Relaxed surfaces of ScNi4As2 (P42/mnm)

Miller indices refer to the conventional cell with roughly a = 7.0 Å, c = 3.7 Å. A slab's termination, or an adsorbate's site, needn't be the most stable one. Unless it was free, the lattice is the bulk crystal's, which may come from another functional.

A (110) slab (12 As, 24 Ni and 6 Sc atoms), relaxed in r2SCAN with the first 14 atoms held:
42
Lattice="3.7094 0 0 0 9.9662 0 0 0 28.5742" pbc="T T F"
Sc 1.855 0 12.433
As 1.855 2.818 12.433
Sc 0 4.983 12.433
As 1.855 7.148 12.433
Ni 0 2.162 13.708
Ni 0 7.804 13.708
As 0 0 14.598
Ni 1.855 3.708 14.595
Ni 1.855 6.258 14.595
Ni 1.855 1.275 15.254
As 0 4.983 15.251
Ni 1.855 8.691 15.254
Ni 0 2.821 16.141
Ni 0 7.145 16.141
As 1.855 2.207 7.288
As 1.855 7.759 7.288
Sc 0 0 7.642
Sc 1.855 4.983 7.738
Ni 0 2.807 8.629
Ni 0 7.159 8.629
Ni 1.855 1.279 9.535
Ni 1.855 8.687 9.535
As 0 4.983 9.668
Ni 1.855 3.666 10.217
Ni 1.855 6.3 10.217
As 0 0 10.326
Ni 0 2.181 11.149
Ni 0 7.785 11.149
As 1.855 2.161 17.424
As 1.855 7.805 17.424
Sc 0 0 17.455
Sc 1.855 4.983 17.49
Ni 0 3.002 18.619
Ni 0 6.964 18.619
Ni 1.855 1.252 19.569
Ni 1.855 8.714 19.569
Ni 1.855 3.685 20.077
Ni 1.855 6.281 20.077
As 0 4.983 20.164
As 0 0 20.413
Ni 0 2.238 20.849
Ni 0 7.728 20.849

A (211) slab (20 As, 40 Ni and 10 Sc atoms), relaxed in r2SCAN:
70
Lattice="7.9638 0 0 -3.4556 9.6312 0 0 0 26.1072" pbc="T T F"
As 3.955 1.892 7.489
As -0.065 1.479 7.704
Ni 1.661 9.525 7.651
Ni 1.849 2.684 8.142
Ni 2.96 7.112 8.109
As 0.771 7.522 8.297
Ni -0.415 3.668 8.436
Sc 4.399 4.508 8.414
Ni 1.414 5.251 8.366
Sc -1.218 9.484 8.386
Ni -0.952 6.043 8.564
As 5.093 7.281 8.733
Ni 5.888 1.8 8.919
Ni 3.804 9.297 8.992
Ni 3.562 1.985 9.87
As 2.248 3.94 10.03
Ni 1.375 9.35 10.02
As 6.219 3.649 10.308
Ni 0.158 4.973 10.506
Ni -0.218 7.488 10.528
Sc 0.484 1.89 10.626
Ni 5.72 5.942 10.647
Sc 2.738 6.755 10.586
Ni -2.618 8.414 10.843
As 2.76 0.115 11.062
Ni 4.165 4.043 11.324
As 3.298 9.445 11.306
Ni 5.461 1.762 11.459
Ni 1.789 4.233 12.277
Ni 3.08 2.019 12.397
As 0.566 6.248 12.381
As 4.559 5.912 12.678
Ni -1.495 7.248 12.785
Ni 1.487 0.112 13.013
Sc -1.201 4.134 13.054
Ni 4.074 8.156 13.094
Sc 1.053 8.95 13.054
Ni 7.056 1.021 13.322
As 1.001 2.356 13.43
As 4.995 2.02 13.727
Ni 2.481 6.249 13.71
Ni 3.772 4.035 13.83
Ni 0.1 6.506 14.649
Ni 1.395 4.225 14.784
As -1.193 8.455 14.801
As 2.801 8.153 15.046
Ni -3.24 9.485 15.264
Sc 2.823 1.513 15.521
Ni -0.159 2.326 15.46
Sc 5.077 6.378 15.481
Ni 5.779 0.78 15.58
Ni 5.403 3.295 15.601
As -0.658 4.619 15.799
As 3.313 4.328 16.077
Ni 0.731 8.549 16.087
Ni 1.999 6.284 16.237
Ni -1.699 8.602 17.116
Ni -0.327 6.469 17.188
As 0.467 0.987 17.374
Ni 6.513 2.225 17.543
Ni 4.147 3.017 17.741
Sc 1.162 3.76 17.694
Ni 5.976 4.601 17.671
Sc 3.324 8.415 17.722
As 4.79 0.746 17.81
Ni 2.601 1.156 17.998
Ni 3.712 5.584 17.965
As -2.338 6.789 18.403
Ni 0.444 8.374 18.456
As 1.606 6.376 18.619

A (221) slab (20 As, 40 Ni and 10 Sc atoms), relaxed in r2SCAN with the first 28 atoms held:
70
Lattice="9.9662 0 0 4.9831 8.937 0 0 0 24.9705" pbc="T T F"
Ni 7.145 6.869 10.528
Ni 12.787 6.869 10.528
Ni 2.821 2.368 10.577
Ni 7.145 2.368 10.577
Sc 4.983 4.619 10.552
As 7.801 4.619 10.552
As 12.131 4.619 10.552
Ni 8.691 8.904 10.826
Ni 11.241 8.904 10.826
As 4.983 1.872 11.316
Sc 9.966 6.159 11.587
As 9.966 1.508 11.858
Ni 8.691 3.413 12.347
Ni 11.241 3.413 12.347
Ni 2.162 1.012 12.596
Ni 7.804 1.012 12.596
Ni 7.145 5.448 12.645
Ni 12.787 5.448 12.645
Sc 4.983 7.698 12.621
As 7.801 7.698 12.621
As 12.131 7.698 12.621
Ni 3.708 3.046 12.894
Ni 6.258 3.046 12.894
As 4.983 4.951 13.384
Sc 4.983 0.301 13.655
As 9.966 4.587 13.926
Ni 8.691 6.493 14.415
Ni 11.241 6.493 14.415
As 4.983 4.478 7.587
Sc 4.983 8.925 7.811
As 2.16 1.647 8.295
As 7.806 1.647 8.295
Ni 3.696 6.288 8.334
Ni 6.27 6.288 8.334
Ni 2.973 3.86 8.528
Ni 6.993 3.86 8.528
Sc 4.983 1.71 8.61
Ni 7.72 8.306 8.572
Ni 12.212 8.306 8.572
Ni 8.684 5.907 8.876
Ni 11.249 5.907 8.876
As 9.966 7.823 8.982
Sc 9.966 3.124 9.487
As 4.983 7.365 9.916
Ni 1.28 0.401 10.239
Ni 8.686 0.401 10.239
Ni 7.804 4.103 14.646
Ni 12.128 4.103 14.646
Ni 7.023 8.479 14.648
Ni 12.909 8.479 14.648
Sc 9.966 1.749 14.738
As 2.811 1.847 14.689
As 7.155 1.847 14.689
Ni 3.686 6.046 14.981
Ni 6.28 6.046 14.981
As 4.983 7.798 15.705
Sc 4.983 3.384 15.757
As 9.966 7.585 16.245
Ni 3.71 0.561 16.303
Ni 6.256 0.561 16.303
Sc 9.966 4.768 16.633
Ni 7.736 7.133 16.617
Ni 12.196 7.133 16.617
Ni 1.969 2.675 16.686
Ni 7.997 2.675 16.686
Ni 1.312 0.33 16.829
Ni 8.655 0.33 16.829
As 2.802 4.855 16.848
As 7.165 4.855 16.848
As 9.966 2.049 17.713

A (210) slab (32 As, 64 Ni and 16 Sc atoms), relaxed in r2SCAN:
112
Lattice="7.4188 0 0 0 15.7579 0 0 0 27.5063" pbc="T T F"
Sc 1.855 14.302 7.806
Ni 1.855 7.572 7.983
Ni 5.564 7.576 7.951
As 3.713 8.826 8.062
As 7.415 8.826 8.062
As 1.855 1.196 8.151
Ni 0.048 11.664 8.19
Ni 3.662 11.664 8.19
As 5.564 1.143 8.37
Ni 1.855 10.056 8.494
Ni 5.564 10.078 8.477
Ni 3.72 6.488 8.941
Ni 7.408 6.488 8.941
Sc 0.006 3.094 9.178
Sc 3.704 3.094 9.178
Ni 0.03 0.18 9.313
Ni 3.679 0.18 9.313
As 1.855 5.215 9.399
As 5.564 5.196 9.419
As 3.785 13.563 9.417
As 7.343 13.563 9.417
Ni 1.855 12.148 9.764
Ni 5.564 12.109 9.771
Ni 3.711 10.201 10.096
Ni 7.417 10.201 10.096
Ni 1.855 14.552 10.478
Ni 5.564 14.607 10.472
Ni 1.855 1.306 10.627
Sc 1.855 7.879 10.584
Sc 5.564 7.885 10.567
Ni 5.564 1.311 10.702
Ni 0.001 5.395 11.111
Ni 3.708 5.395 11.111
Ni 1.855 3.734 11.406
Ni 5.564 3.73 11.441
As 1.855 10.566 11.5
As 5.564 10.558 11.511
As 0.013 2.276 11.763
As 3.696 2.276 11.763
Ni 0.006 15.689 11.848
Ni 3.703 15.689 11.848
Sc 0.005 12.625 12.145
Sc 3.704 12.625 12.145
Ni 0.002 9.513 12.501
Ni 3.708 9.513 12.501
As 0 7.169 12.662
As 3.71 7.169 12.662
As 5.564 14.66 12.83
Ni 1.855 5.766 12.858
Ni 5.564 5.766 12.856
As 1.855 14.667 12.854
Ni 0.01 4.06 13.239
Ni 3.7 4.06 13.239
Sc 1.855 1.572 13.744
Ni 1.855 8.203 13.663
Ni 5.564 8.197 13.67
Sc 5.564 1.579 13.762
Ni 1.855 10.713 13.836
Ni 5.564 10.707 13.843
Ni 3.719 14.85 14.267
Ni 7.409 14.85 14.267
Ni 5.564 13.143 14.648
As 1.855 4.249 14.676
As 5.564 4.242 14.652
Ni 1.855 13.144 14.65
As 0 11.741 14.844
As 3.709 11.741 14.844
Ni 3.711 9.397 15.005
Ni 7.417 9.397 15.005
Sc 3.714 6.284 15.361
Sc 7.414 6.284 15.361
As 3.723 0.876 15.744
As 7.405 0.876 15.744
Ni 3.715 3.221 15.658
Ni 7.413 3.221 15.658
As 5.564 8.343 16.006
As 1.855 8.352 15.995
Ni 1.855 15.18 16.066
Ni 5.564 15.175 16.101
Ni 3.711 13.514 16.396
Ni 7.418 13.514 16.396
Ni 1.855 1.841 16.804
Ni 5.564 1.846 16.879
Sc 1.855 11.024 16.939
Sc 5.564 11.031 16.923
Ni 1.855 4.302 17.034
Ni 5.564 4.358 17.028
Ni 0.002 8.709 17.411
Ni 3.708 8.709 17.411
Ni 1.855 6.8 17.735
Ni 5.564 6.761 17.742
As 0.076 5.347 18.089
As 3.634 5.347 18.089
As 1.855 13.714 18.088
As 5.564 13.695 18.108
Ni 3.74 2.971 18.193
Ni 7.388 2.971 18.193
Sc 3.715 0.058 18.328
Sc 7.413 0.058 18.328
Ni 0.01 12.422 18.565
Ni 3.699 12.422 18.565
Ni 1.855 8.831 19.029
Ni 5.564 8.853 19.012
As 1.855 2.008 19.136
Ni 3.757 7.245 19.316
Ni 7.371 7.245 19.316
As 5.564 1.956 19.355
As 0.004 10.083 19.444
As 3.706 10.083 19.444
Ni 5.564 11.338 19.524
Ni 1.855 11.334 19.556
Sc 5.564 4.607 19.7

A (201) slab (20 As, 40 Ni and 10 Sc atoms), relaxed in r2SCAN:
70
Lattice="7.0471 0 0 0 10.2324 0 0 0 27.3657" pbc="T T F"
As 5.558 3.071 7.682
Ni 5.996 0.817 7.754
As 1.69 7.857 7.919
Ni 6.551 8.392 7.926
Sc 6.922 5.552 8.173
Ni 0.603 2.348 8.528
Ni 1.086 10.154 8.502
Ni 4.192 4.58 8.84
Ni 4.645 7.138 8.863
As 4.827 9.479 8.872
As 1.994 4.046 9.168
Sc 3.55 1.708 9.263
Ni 2.396 6.317 9.549
Ni 2.833 8.779 9.727
Ni 6.446 0.838 10.1
Ni 5.982 3.365 10.076
As 5.477 5.649 10.416
Sc 7.03 8.124 10.43
As 1.573 0.27 10.694
Ni 1.166 2.589 10.915
Ni 0.642 5.057 10.931
Ni 4.601 9.809 11.226
Ni 4.113 7.308 11.335
As 5.062 1.881 11.634
Sc 3.459 4.286 11.746
As 1.959 6.706 11.887
Ni 2.421 8.981 12.244
Ni 2.915 1.301 12.257
Ni 6.424 3.555 12.557
Ni 5.955 6.086 12.622
As 5.518 8.378 12.857
Sc 0.006 0.519 13.061
As 1.514 2.927 13.211
Ni 1.116 5.217 13.477
Ni 0.627 7.734 13.546
Ni 4.151 10.01 13.82
Ni 4.64 2.295 13.888
As 5.038 4.585 14.154
Sc 3.529 6.993 14.305
As 1.995 9.366 14.509
Ni 2.431 1.426 14.743
Ni 2.9 3.957 14.809
Ni 6.439 6.211 15.109
Ni 5.944 8.763 15.122
As 5.483 0.805 15.479
Sc 6.983 3.226 15.62
As 1.539 5.631 15.731
Ni 0.59 0.204 16.03
Ni 1.078 7.935 16.14
Ni 4.165 2.455 16.435
Ni 4.69 4.923 16.451
As 5.097 7.242 16.672
As 1.953 1.863 16.95
Sc 3.506 9.62 16.936
Ni 2.459 4.146 17.29
Ni 2.922 6.674 17.265
Ni 6.356 8.965 17.638
Ni 5.92 1.195 17.817
Sc 0.026 5.803 18.102
As 5.517 3.466 18.198
Ni 1.121 0.373 18.502
Ni 0.669 2.931 18.526
As 1.303 8.266 18.493
Ni 4.126 5.164 18.838
Ni 4.609 7.59 18.863
Sc 3.399 1.96 19.193
Ni 3.027 9.352 19.439
As 5.214 9.887 19.447
Ni 2.473 6.695 19.612
As 2.034 4.441 19.684

A (111) slab (16 As, 32 Ni and 8 Sc atoms), relaxed in r2SCAN with the first 21 atoms held:
56
Lattice="7.9638 0 0 1.7278 7.7741 0 0 0 26.6053" pbc="T T F"
Ni 5.269 1.455 11.187
Ni 2.563 4.828 11.187
As 4.473 3.588 11.718
Sc 2.254 1.808 11.913
As 8.455 4.006 11.913
As 5.745 7.384 11.913
As 0.035 0.028 12.108
Ni 7.203 2.162 12.64
Ni 3.673 6.563 12.64
Ni 5.927 0.001 13.204
Ni 1.287 5.786 13.204
Sc 6.236 5.002 13.401
Ni 4.817 2.229 13.598
Ni 3.221 4.219 13.598
Ni 3.541 0.069 14.162
Ni 0.835 3.442 14.162
As 2.745 2.202 14.694
Sc 0.526 0.422 14.889
As 6.727 2.62 14.889
As 4.017 5.998 14.889
As 7.999 6.417 15.084
Sc 9.433 7.567 7.842
Ni 8.18 5.047 8.123
Ni 6.701 6.89 8.123
As 5.943 4.767 8.347
Ni 7.072 2.785 8.371
Ni 4.253 6.3 8.371
As 1.665 1.335 8.823
As 5.629 1.11 8.866
As 2.305 5.254 8.866
Sc 3.906 3.133 9.111
Ni 3.555 0.298 9.72
Ni 1.062 3.406 9.72
Ni 7.623 1.337 10.224
Ni 2.959 7.152 10.224
Sc 7.874 6.316 10.427
Ni 6.558 3.656 10.608
Ni 4.992 5.608 10.608
Ni 5.464 0.783 15.631
Ni 1.949 5.164 15.631
Ni 7.483 4.399 16.183
Ni 5.917 6.351 16.183
Sc 4.554 3.653 16.425
Ni 3.112 0.871 16.56
Ni 1.526 2.849 16.56
Ni 7.201 1.915 17.082
Ni 3.432 6.614 17.082
Sc 8.63 6.922 17.687
As 1.18 0.947 17.937
As 5.025 1.225 17.925
As 2.286 4.64 17.925
Ni 8.236 3.735 18.409
As 6.59 5.286 18.394
Ni 5.432 7.229 18.409
Ni 5.842 3.157 18.652
Ni 4.35 5.018 18.652

A (301) slab (24 As, 48 Ni and 12 Sc atoms), relaxed in r2SCAN:
84
Lattice="7.0471 0 0 0 13.1719 0 0 0 26.8075" pbc="T T F"
As 5.521 10.837 7.637
As 5.079 4.156 7.776
Sc 6.881 13.144 7.779
Ni 5.972 8.654 8.094
Ni 4.743 1.955 8.165
Ni 4.219 12.627 8.505
Ni 2.958 3.688 8.618
Ni 6.438 5.896 8.589
Ni 0.614 10.291 8.63
As 1.626 5.546 8.872
As 2.029 12.12 8.898
Ni 2.504 1.274 8.995
Ni 0.953 7.797 9.042
Sc 3.559 9.821 9.447
Sc 0.048 3.211 9.509
As 4.933 7.344 9.595
As 5.517 0.755 9.909
Ni 5.992 11.612 9.925
Ni 4.577 5.033 9.961
Ni 6.43 9.127 10.434
Ni 0.683 0.265 10.461
Ni 4.128 2.594 10.492
Ni 2.845 6.822 10.452
Ni 2.321 4.419 10.892
Ni 1.162 11.005 10.898
As 1.983 2.079 11.137
As 1.571 8.686 11.07
Sc 7.037 6.295 11.336
Sc 3.47 12.841 11.414
As 5.05 10.454 11.736
As 5.534 3.915 11.772
Ni 4.602 8.111 11.808
Ni 5.962 1.616 11.958
Ni 6.417 12.28 12.326
Ni 4.113 5.673 12.364
Ni 2.903 9.994 12.445
Ni 0.633 3.412 12.522
Ni 2.404 7.495 12.895
Ni 1.101 0.913 12.951
As 1.968 5.205 13.107
As 1.514 11.792 13.076
Sc 3.526 2.838 13.441
Sc 0.003 9.38 13.366
As 5.038 0.425 13.731
As 5.491 7.012 13.701
Ni 5.927 4.722 13.912
Ni 4.624 11.304 13.856
Ni 4.156 8.805 14.286
Ni 6.426 2.223 14.363
Ni 0.589 6.544 14.444
Ni 2.893 13.109 14.482
Ni 2.439 10.601 14.849
Ni 1.079 4.106 15
As 2.01 8.302 15.035
As 1.526 1.764 15.071
Sc 6.994 12.549 15.393
Sc 3.514 5.922 15.472
As 5.094 3.532 15.737
As 5.507 10.138 15.671
Ni 4.686 1.212 15.91
Ni 5.845 7.798 15.915
Ni 0.604 9.623 16.315
Ni 4.206 11.953 16.347
Ni 2.906 3.09 16.373
Ni 6.368 5.395 16.356
Ni 1.054 7.185 16.847
Ni 2.468 0.606 16.883
As 1.993 11.462 16.899
As 1.409 4.873 17.213
Sc 3.571 9.006 17.298
Sc 0.035 2.396 17.36
Ni 4.476 4.42 17.766
Ni 6.028 10.943 17.812
As 5.553 0.097 17.91
As 5.15 6.671 17.935
Ni 4.137 1.926 18.178
Ni 2.915 6.321 18.219
Ni 6.482 8.53 18.189
Ni 0.696 12.762 18.303
Ni 1.22 10.262 18.642
Ni 2.448 3.564 18.713
As 1.555 8.061 19.031
Sc 3.357 12.245 19.028
As 1.997 1.38 19.171
